Relaxed structures from a DFT study of the etch step CCl4(g) → CCl2 (on 1 O) + 2 Cl (each on 1 Ti) (CCl4 breaking its C-Cl bond) on bare rutile TiO2(110)

They can include metastable forms and reference structures, such as a clean host or a free molecule. Learned potentials proposed many of the starting structures, and made any amorphous part.

A slab (CCl4H12O78Ti36), relaxed in r2SCAN+rVV10 with the first 54 atoms held:
131
Lattice="10.9719 0 0 3.3121 10.4601 0 0 0 27.5" pbc="T T F"
H 0.693 0.504 6
H 3.074 2.247 6
H 5.455 3.991 6
H 7.835 5.734 6
H 10.216 7.477 6
H 12.597 9.221 6
H 6.201 1.511 6.433
O 2.484 1.582 6.391
O 4.865 3.325 6.391
H 8.581 3.255 6.433
H 10.962 4.998 6.433
O 7.245 5.068 6.391
H 2.371 6.741 6.433
O 9.626 6.812 6.391
H 4.751 8.485 6.433
O 12.007 8.555 6.391
H 7.132 10.228 6.433
O 3.415 10.299 6.391
O 6.676 0.872 7.001
O 9.057 2.615 7.001
O 11.438 4.358 7.001
O 2.846 6.102 7.001
O 5.227 7.845 7.001
O 7.608 9.588 7.001
Ti 0 0 8.27
Ti 5.486 0 8.27
O 9.032 0.152 8.27
O 4.321 1.591 8.27
Ti 2.381 1.743 8.27
Ti 7.867 1.743 8.27
O 11.413 1.895 8.27
O 6.701 3.335 8.27
Ti 4.761 3.487 8.27
Ti 10.247 3.487 8.27
O 2.821 3.639 8.27
O 9.082 5.078 8.27
Ti 1.656 5.23 8.27
Ti 7.142 5.23 8.27
O 5.202 5.382 8.27
O 11.463 6.821 8.27
Ti 4.037 6.973 8.27
Ti 9.523 6.973 8.27
O 7.583 7.125 8.27
O 2.871 8.565 8.27
Ti 6.417 8.717 8.27
Ti 11.903 8.717 8.27
O 9.963 8.869 8.27
O 5.252 10.308 8.27
O 6.676 0.872 9.538
O 9.057 2.615 9.538
O 11.438 4.358 9.538
O 2.846 6.102 9.538
O 5.227 7.845 9.538
O 7.608 9.588 9.538
O 2.394 1.729 10.314
O 4.776 3.473 10.306
O 7.162 5.219 10.305
O 9.542 6.962 10.305
O 11.927 8.709 10.306
O 3.336 10.453 10.314
Ti 1.198 0.879 11.496
Ti 3.566 2.618 11.473
Ti 5.956 4.36 11.46
O 4.811 5.922 11.547
Ti 8.342 6.106 11.466
O 7.195 7.667 11.548
Ti 10.722 7.861 11.46
O 9.578 9.412 11.547
Ti 13.113 9.599 11.473
O 8.64 0.695 11.552
O 4.737 1.031 11.565
O 11.023 2.438 11.556
O 7.118 2.776 11.562
O 2.432 4.183 11.552
O 9.499 4.519 11.562
O 11.881 6.262 11.562
O 3.29 8.006 11.565
O 5.67 9.747 11.576
Ti 6.68 0.876 11.685
Ti 9.064 2.612 11.684
Ti 11.441 4.364 11.684
Ti 2.849 6.106 11.685
Ti 5.236 7.84 11.684
Ti 7.611 9.591 11.684
O 4.778 3.481 12.841
O 7.154 5.224 12.842
O 9.537 6.969 12.843
O 11.916 8.707 12.841
O 2.397 1.749 12.858
O 3.314 10.455 12.858
O 6.689 0.861 13.53
O 9.072 2.606 13.527
O 11.452 4.349 13.527
O 2.863 6.094 13.53
O 5.248 7.813 13.525
O 7.643 9.568 13.525
Ti 4.776 3.477 14.633
Ti 7.157 5.217 14.635
Ti 9.541 6.963 14.635
Ti 11.917 8.708 14.634
Ti 2.393 1.731 14.673
Ti 3.333 10.45 14.673
O 5.25 10.32 14.874
O 9.064 0.096 14.951
O 4.316 1.626 14.969
Ti 7.879 1.728 15.012
O 11.457 1.844 14.959
O 6.69 3.365 14.96
Ti 10.256 3.481 15.003
O 2.874 3.598 14.951
O 9.068 5.107 14.962
Ti 1.672 5.22 15.012
O 5.25 5.33 14.971
O 11.447 6.848 14.96
Ti 4.053 6.956 15.012
O 7.63 7.071 14.965
O 2.85 8.587 14.969
Ti 6.437 8.697 14.999
O 10.008 8.815 14.97
Ti 8.814 10.445 15.011
O 6.691 0.86 16.08
O 9.073 2.604 16.072
O 11.452 4.346 16.072
O 2.862 6.09 16.08
O 5.242 7.842 16.071
O 7.615 9.58 16.071
Cl 2.574 1.481 17.562
Cl 3.516 10.206 17.564
C 1.077 1.039 18.459
Cl 11.029 2.433 18.657
Cl 1.565 0.376 20.016

A slab (CCl4H12O78Ti36), relaxed in r2SCAN+rVV10 with the first 54 atoms held:
131
Lattice="10.9719 0 0 3.3121 10.4601 0 0 0 27.5" pbc="T T F"
H 0.693 0.504 6
H 3.074 2.247 6
H 5.455 3.991 6
H 7.835 5.734 6
H 10.216 7.477 6
H 12.597 9.221 6
H 6.201 1.511 6.433
O 2.484 1.582 6.391
O 4.865 3.325 6.391
H 8.581 3.255 6.433
H 10.962 4.998 6.433
O 7.245 5.068 6.391
H 2.371 6.741 6.433
O 9.626 6.812 6.391
H 4.751 8.485 6.433
O 12.007 8.555 6.391
H 7.132 10.228 6.433
O 3.415 10.299 6.391
O 6.676 0.872 7.001
O 9.057 2.615 7.001
O 11.438 4.358 7.001
O 2.846 6.102 7.001
O 5.227 7.845 7.001
O 7.608 9.588 7.001
Ti 0 0 8.27
Ti 5.486 0 8.27
O 9.032 0.152 8.27
O 4.321 1.591 8.27
Ti 2.381 1.743 8.27
Ti 7.867 1.743 8.27
O 11.413 1.895 8.27
O 6.701 3.335 8.27
Ti 4.761 3.487 8.27
Ti 10.247 3.487 8.27
O 2.821 3.639 8.27
O 9.082 5.078 8.27
Ti 1.656 5.23 8.27
Ti 7.142 5.23 8.27
O 5.202 5.382 8.27
O 11.463 6.821 8.27
Ti 4.037 6.973 8.27
Ti 9.523 6.973 8.27
O 7.583 7.125 8.27
O 2.871 8.565 8.27
Ti 6.417 8.717 8.27
Ti 11.903 8.717 8.27
O 9.963 8.869 8.27
O 5.252 10.308 8.27
O 6.676 0.872 9.538
O 9.057 2.615 9.538
O 11.438 4.358 9.538
O 2.846 6.102 9.538
O 5.227 7.845 9.538
O 7.608 9.588 9.538
O 2.393 1.73 10.314
O 4.776 3.474 10.306
O 7.161 5.22 10.305
O 9.541 6.963 10.305
O 11.926 8.71 10.306
O 3.336 10.455 10.314
Ti 1.223 0.843 11.496
Ti 3.592 2.582 11.473
Ti 5.977 4.332 11.459
O 4.81 5.923 11.548
Ti 8.365 6.075 11.467
O 7.194 7.668 11.548
Ti 10.748 7.825 11.46
O 9.576 9.412 11.548
Ti 13.133 9.571 11.473
O 8.64 0.696 11.554
O 4.736 1.032 11.562
O 11.021 2.441 11.558
O 7.117 2.775 11.56
O 2.431 4.185 11.554
O 9.498 4.52 11.561
O 11.879 6.264 11.56
O 3.29 8.007 11.563
O 5.669 9.749 11.574
Ti 6.7 0.855 11.684
Ti 9.084 2.593 11.683
Ti 11.463 4.335 11.683
Ti 2.868 6.081 11.685
Ti 5.251 7.82 11.683
Ti 7.637 9.562 11.683
O 4.778 3.483 12.841
O 7.154 5.225 12.842
O 9.537 6.97 12.842
O 11.916 8.709 12.841
O 2.396 1.75 12.858
O 3.314 10.457 12.858
O 6.69 0.86 13.53
O 9.072 2.606 13.527
O 11.452 4.349 13.527
O 2.863 6.094 13.53
O 5.248 7.812 13.525
O 7.644 9.566 13.525
Ti 4.776 3.479 14.633
Ti 7.156 5.22 14.635
Ti 9.54 6.966 14.635
Ti 11.919 8.709 14.633
Ti 2.393 1.733 14.672
Ti 3.331 10.455 14.672
O 5.25 10.323 14.875
O 9.064 0.099 14.951
O 4.315 1.628 14.968
Ti 7.88 1.733 15.011
O 11.457 1.847 14.961
O 6.69 3.367 14.959
Ti 10.257 3.486 15.002
O 2.874 3.6 14.952
O 9.068 5.109 14.961
Ti 1.674 5.222 15.012
O 5.25 5.332 14.972
O 11.447 6.85 14.959
Ti 4.055 6.96 15.012
O 7.63 7.073 14.967
O 2.85 8.589 14.968
Ti 6.438 8.701 14.999
O 10.008 8.817 14.971
Ti 8.818 10.448 15.011
O 6.691 0.863 16.079
O 9.072 2.608 16.072
O 11.451 4.35 16.072
O 2.862 6.093 16.08
O 5.241 7.845 16.071
O 7.615 9.583 16.071
Cl 2.575 1.476 17.569
Cl 3.514 10.206 17.567
C 1.075 1.04 18.461
Cl 11.029 2.437 18.653
Cl 1.555 0.381 20.022

A slab (CCl4H12O78Ti36), relaxed in r2SCAN+rVV10 with the first 54 atoms held:
131
Lattice="10.9719 0 0 3.3121 10.4601 0 0 0 27.5" pbc="T T F"
H 0.693 0.504 6
H 3.074 2.247 6
H 5.455 3.991 6
H 7.835 5.734 6
H 10.216 7.477 6
H 12.597 9.221 6
H 6.201 1.511 6.433
O 2.484 1.582 6.391
O 4.865 3.325 6.391
H 8.581 3.255 6.433
H 10.962 4.998 6.433
O 7.245 5.068 6.391
H 2.371 6.741 6.433
O 9.626 6.812 6.391
H 4.751 8.485 6.433
O 12.007 8.555 6.391
H 7.132 10.228 6.433
O 3.415 10.299 6.391
O 6.676 0.872 7.001
O 9.057 2.615 7.001
O 11.438 4.358 7.001
O 2.846 6.102 7.001
O 5.227 7.845 7.001
O 7.608 9.588 7.001
Ti 0 0 8.27
Ti 5.486 0 8.27
O 9.032 0.152 8.27
O 4.321 1.591 8.27
Ti 2.381 1.743 8.27
Ti 7.867 1.743 8.27
O 11.413 1.895 8.27
O 6.701 3.335 8.27
Ti 4.761 3.487 8.27
Ti 10.247 3.487 8.27
O 2.821 3.639 8.27
O 9.082 5.078 8.27
Ti 1.656 5.23 8.27
Ti 7.142 5.23 8.27
O 5.202 5.382 8.27
O 11.463 6.821 8.27
Ti 4.037 6.973 8.27
Ti 9.523 6.973 8.27
O 7.583 7.125 8.27
O 2.871 8.565 8.27
Ti 6.417 8.717 8.27
Ti 11.903 8.717 8.27
O 9.963 8.869 8.27
O 5.252 10.308 8.27
O 6.676 0.872 9.538
O 9.057 2.615 9.538
O 11.438 4.358 9.538
O 2.846 6.102 9.538
O 5.227 7.845 9.538
O 7.608 9.588 9.538
O 2.395 1.728 10.309
O 4.781 3.475 10.306
O 7.162 5.218 10.307
O 9.543 6.961 10.305
O 11.929 8.709 10.309
O 3.332 10.449 10.315
Ti 1.216 0.841 11.485
Ti 3.595 2.588 11.461
O 2.431 4.181 11.545
Ti 5.98 4.334 11.467
O 4.812 5.923 11.546
Ti 8.364 6.078 11.468
O 7.196 7.668 11.546
Ti 10.746 7.826 11.461
O 9.574 9.412 11.546
Ti 13.128 9.569 11.485
O 8.641 0.695 11.552
O 4.737 1.032 11.565
O 11.022 2.44 11.552
O 7.117 2.775 11.564
O 9.5 4.52 11.564
O 11.88 6.263 11.565
O 3.289 8.005 11.573
O 5.67 9.749 11.573
Ti 6.7 0.854 11.685
Ti 9.085 2.592 11.683
Ti 11.462 4.337 11.685
Ti 2.87 6.079 11.684
Ti 5.253 7.82 11.685
Ti 7.636 9.564 11.684
O 2.394 1.751 12.843
O 4.772 3.484 12.844
O 7.155 5.226 12.845
O 9.535 6.972 12.844
O 11.906 8.716 12.843
O 0.008 0.003 12.864
O 6.697 0.852 13.53
O 9.079 2.596 13.525
O 11.461 4.34 13.53
O 2.871 6.07 13.528
O 5.261 7.81 13.524
O 7.641 9.562 13.528
Ti 2.398 1.73 14.638
Ti 4.776 3.474 14.638
Ti 7.163 5.214 14.639
Ti 9.543 6.964 14.638
Ti 11.923 8.705 14.638
Ti 3.335 10.442 14.682
O 2.856 8.571 14.905
O 5.263 10.333 14.905
O 9.08 0.093 14.971
O 4.312 1.619 14.954
Ti 7.884 1.731 15.007
O 11.466 1.841 14.971
O 6.69 3.361 14.954
Ti 10.267 3.476 15.007
O 2.873 3.587 14.975
O 9.073 5.105 14.954
Ti 1.676 5.216 15.016
O 5.254 5.328 14.976
O 11.451 6.847 14.954
Ti 4.058 6.95 15.004
O 7.631 7.068 14.976
Ti 6.446 8.699 15.004
O 10.009 8.813 14.974
Ti 8.818 10.446 15.016
O 6.693 0.863 16.08
O 9.067 2.614 16.064
O 11.453 4.348 16.08
O 2.863 6.097 16.076
O 5.227 7.858 16.07
O 7.62 9.58 16.076
Cl 3.738 9.89 17.625
Cl 8.832 0.475 18.488
Cl 11.17 2.19 18.493
C 10.569 0.557 18.765
Cl 10.952 0.029 20.408

A slab (CCl4H12O78Ti36), relaxed in r2SCAN+rVV10 with the first 54 atoms held:
131
Lattice="10.9719 0 0 3.3121 10.4601 0 0 0 27.5" pbc="T T F"
H 0.693 0.504 6
H 3.074 2.247 6
H 5.455 3.991 6
H 7.835 5.734 6
H 10.216 7.477 6
H 12.597 9.221 6
H 6.201 1.511 6.433
O 2.484 1.582 6.391
O 4.865 3.325 6.391
H 8.581 3.255 6.433
H 10.962 4.998 6.433
O 7.245 5.068 6.391
H 2.371 6.741 6.433
O 9.626 6.812 6.391
H 4.751 8.485 6.433
O 12.007 8.555 6.391
H 7.132 10.228 6.433
O 3.415 10.299 6.391
O 6.676 0.872 7.001
O 9.057 2.615 7.001
O 11.438 4.358 7.001
O 2.846 6.102 7.001
O 5.227 7.845 7.001
O 7.608 9.588 7.001
Ti 0 0 8.27
Ti 5.486 0 8.27
O 9.032 0.152 8.27
O 4.321 1.591 8.27
Ti 2.381 1.743 8.27
Ti 7.867 1.743 8.27
O 11.413 1.895 8.27
O 6.701 3.335 8.27
Ti 4.761 3.487 8.27
Ti 10.247 3.487 8.27
O 2.821 3.639 8.27
O 9.082 5.078 8.27
Ti 1.656 5.23 8.27
Ti 7.142 5.23 8.27
O 5.202 5.382 8.27
O 11.463 6.821 8.27
Ti 4.037 6.973 8.27
Ti 9.523 6.973 8.27
O 7.583 7.125 8.27
O 2.871 8.565 8.27
Ti 6.417 8.717 8.27
Ti 11.903 8.717 8.27
O 9.963 8.869 8.27
O 5.252 10.308 8.27
O 6.676 0.872 9.538
O 9.057 2.615 9.538
O 11.438 4.358 9.538
O 2.846 6.102 9.538
O 5.227 7.845 9.538
O 7.608 9.588 9.538
O 2.397 1.729 10.306
O 4.781 3.475 10.305
O 7.162 5.218 10.305
O 9.547 6.965 10.306
O 11.928 8.709 10.314
O 3.326 10.445 10.313
Ti 1.197 0.86 11.473
Ti 3.582 2.607 11.46
O 2.431 4.177 11.547
Ti 5.969 4.352 11.466
O 4.814 5.922 11.548
Ti 8.353 6.101 11.46
O 7.197 7.668 11.547
Ti 10.739 7.847 11.474
Ti 13.111 9.582 11.495
O 8.642 0.694 11.556
O 4.738 1.031 11.561
O 11.024 2.439 11.553
O 7.119 2.775 11.562
O 9.5 4.518 11.561
O 11.882 6.261 11.564
O 3.29 8.004 11.575
O 9.573 9.411 11.552
O 5.669 9.746 11.564
Ti 6.689 0.864 11.683
Ti 9.071 2.608 11.684
Ti 11.449 4.352 11.685
Ti 2.86 6.092 11.684
Ti 5.243 7.836 11.683
Ti 7.62 9.583 11.684
O 2.399 1.737 12.841
O 4.774 3.481 12.843
O 7.157 5.225 12.843
O 9.537 6.963 12.841
O 0.017 0.005 12.857
O 11.907 8.71 12.858
O 6.692 0.862 13.527
O 9.072 2.604 13.528
O 11.454 4.35 13.531
O 2.867 6.069 13.526
O 5.262 7.823 13.525
O 7.621 9.576 13.53
Ti 2.398 1.733 14.633
Ti 4.777 3.474 14.635
Ti 7.162 5.219 14.636
Ti 9.538 6.965 14.634
Ti 11.926 8.708 14.672
Ti 3.326 10.449 14.671
O 2.871 8.578 14.874
O 9.996 8.813 14.949
O 9.078 0.101 14.957
O 4.311 1.621 14.959
Ti 7.878 1.74 15.002
O 11.467 1.855 14.95
O 6.689 3.363 14.962
Ti 10.267 3.477 15.014
O 2.871 3.587 14.971
O 9.067 5.105 14.962
Ti 1.675 5.215 15.013
O 5.251 5.327 14.967
O 11.442 6.845 14.972
Ti 4.059 6.956 14.999
O 7.629 7.071 14.97
Ti 6.437 8.703 15.011
O 5.249 10.343 14.968
Ti 8.815 10.446 15.012
O 6.695 0.861 16.073
O 9.072 2.603 16.074
O 11.456 4.345 16.082
O 2.863 6.099 16.072
O 5.236 7.838 16.071
O 7.624 9.577 16.079
Cl 12.1 8.481 17.558
Cl 3.505 10.211 17.558
C 12.981 9.769 18.455
Cl 8.655 0.707 18.66
Cl 13.468 9.099 20.009
